Relaxed structures from a DFT study of a free-standing (10-10) film of 8 cation layers cut from wurtzite (P63mc) GaN; bare

They can include metastable forms, forms that only their symmetry keeps from distorting, and reference structures, such as a clean host or a free molecule. Many lattices were held, and may come from another functional. Learned potentials proposed many of the starting structures, and made any amorphous part.

A film (16 Ga and 16 N atoms), relaxed in r2SCAN+rVV10:
32
Lattice="3.1847 0 0 0 5.1883 0 0 0 34.2" pbc="T T F"
N 3.182 1.96 7.015
Ga 3.182 0.164 7.269
Ga 1.59 2.577 7.82
N 1.59 4.528 7.903
Ga 1.59 0.024 9.798
N 1.59 1.966 9.752
Ga 3.183 2.589 10.656
N 3.183 4.55 10.674
Ga 3.183 0.013 12.518
N 3.184 1.963 12.51
Ga 1.591 2.602 13.424
N 1.591 4.556 13.427
Ga 1.592 0.011 15.266
N 1.593 1.964 15.264
Ga 0 2.605 16.181
N 0 4.558 16.181
Ga 0.002 0.011 18.019
N 0.002 1.965 18.019
Ga 1.594 2.606 18.934
N 1.594 4.559 18.936
Ga 1.596 0.009 20.776
N 1.596 1.963 20.773
Ga 0.004 2.608 21.682
N 0.004 4.558 21.69
N 0.005 1.955 23.526
Ga 0.005 5.182 23.544
Ga 1.597 2.617 24.401
N 1.597 4.559 24.448
N 1.598 1.93 26.297
Ga 1.598 5.168 26.38
Ga 0.006 2.755 26.931
N 0.005 4.551 27.185

A film (16 Ga and 16 N atoms), relaxed in r2SCAN+rVV10:
32
Lattice="3.1847 0 0 0 5.1883 0 0 0 34.2" pbc="T T F"
N 3.181 1.951 6.997
Ga 3.181 0.154 7.247
Ga 1.588 2.568 7.802
N 1.588 4.519 7.884
N 1.589 1.959 9.733
Ga 1.589 0.017 9.779
Ga 3.181 2.583 10.636
N 3.181 4.543 10.655
Ga 3.181 0.008 12.499
N 3.181 1.959 12.491
Ga 1.589 2.598 13.405
N 1.589 4.553 13.409
Ga 1.589 0.008 15.247
N 1.589 1.961 15.246
Ga 3.181 2.602 16.162
N 3.181 4.556 16.163
Ga 3.181 0.008 18.002
N 3.181 1.961 18
Ga 1.589 2.603 18.914
N 1.589 4.556 18.918
Ga 1.589 0.004 20.76
N 1.589 1.959 20.753
Ga 3.181 2.607 21.655
N 3.181 4.556 21.673
N 3.181 1.947 23.504
Ga 3.181 5.185 23.536
Ga 1.589 2.631 24.338
N 1.589 4.564 24.409
N 1.589 2.501 26.335
Ga 1.589 4.454 26.444
Ga 3.181 1.663 26.87
N 3.181 5.077 27.203
